Relaxed structures: Sr2GaNbO6

In Sr2GaNbO6, every Sr atom was replaced by Ca, Ba or Pb. Each began in the structure of Sr2GaNbO6, and the atoms and the lattice relaxed within its symmetry.

Ca2GaNbO6 (I4/m), unstable to distortion according to a learned potential, relaxed in LDA (VASP):
{"group": "I4/m", "cell": {"a": 5.357, "c": 7.771}, "sites": [["Ca", "4d", 0, 0.5, 0.25], ["Ga", "2a", 0, 0, 0], ["Nb", "2b", 0, 0, 0.5], ["O", "4e", 0, 0, 0.2486], ["O", "8h", 0.1847, 0.3144, 0]]}

Pb2GaNbO6 (I4/m), unstable to distortion according to a learned potential, relaxed in PBEsol (our DFT code):
{"group": "I4/m", "cell": {"a": 5.579, "c": 7.969}, "sites": [["Ga", "2a", 0, 0, 0], ["Nb", "2b", 0, 0, 0.5], ["O", "4e", 0, 0, 0.2506], ["O", "8h", 0.2207, 0.721, 0.5], ["Pb", "4d", 0, 0.5, 0.25]]}

Pb2GaNbO6 (I4/m), unstable to distortion according to a learned potential, relaxed in r2SCAN (our DFT code):
{"group": "I4/m", "cell": {"a": 5.601, "c": 7.976}, "sites": [["Ga", "2a", 0, 0, 0], ["Nb", "2b", 0, 0, 0.5], ["O", "4e", 0, 0, 0.2503], ["O", "8h", 0.2248, 0.2752, 0], ["Pb", "4d", 0, 0.5, 0.25]]}

Pb2GaNbO6 (I4/m), unstable to distortion according to a learned potential, relaxed in LDA (VASP):
{"group": "I4/m", "cell": {"a": 5.532, "c": 7.908}, "sites": [["Ga", "2a", 0, 0, 0], ["Nb", "2b", 0, 0, 0.5], ["O", "4e", 0, 0, 0.2501], ["O", "8h", 0.2196, 0.2797, 0], ["Pb", "4d", 0, 0.5, 0.25]]}

Ba2GaNbO6 (I4/mmm), held on the lattice of Sr2GaNbO6, relaxed in HSE06 (our DFT code):
{"group": "I4/mmm", "cell": {"a": 5.553, "c": 7.911}, "sites": [["Ba", "4d", 0, 0.5, 0.25], ["Ga", "2a", 0, 0, 0], ["Nb", "2b", 0, 0, 0.5], ["O", "4e", 0, 0, 0.2515], ["O", "8h", 0.2495, 0.2495, 0.5]]}

Ba2GaNbO6 (I4/mmm), held on the lattice of Sr2GaNbO6, relaxed in PBEsol (our DFT code):
{"group": "I4/mmm", "cell": {"a": 5.538, "c": 7.921}, "sites": [["Ba", "4d", 0, 0.5, 0.25], ["Ga", "2a", 0, 0, 0], ["Nb", "2b", 0, 0, 0.5], ["O", "4e", 0, 0, 0.2511], ["O", "8h", 0.2497, 0.2497, 0]]}

Ba2GaNbO6 (I4/mmm), held on the lattice of Sr2GaNbO6, relaxed in r2SCAN (our DFT code):
{"group": "I4/mmm", "cell": {"a": 5.561, "c": 7.929}, "sites": [["Ba", "4d", 0, 0.5, 0.25], ["Ga", "2a", 0, 0, 0], ["Nb", "2b", 0, 0, 0.5], ["O", "4e", 0, 0, 0.2507], ["O", "8h", 0.2497, 0.2497, 0]]}

Ba2GaNbO6 (I4/mmm), held on the lattice of Sr2GaNbO6, relaxed in LDA (VASP):
{"group": "I4/mmm", "cell": {"a": 5.491, "c": 7.862}, "sites": [["Ba", "4d", 0, 0.5, 0.25], ["Ga", "2a", 0, 0, 0], ["Nb", "2b", 0, 0, 0.5], ["O", "4e", 0, 0, 0.2507], ["O", "8h", 0.2492, 0.2492, 0]]}
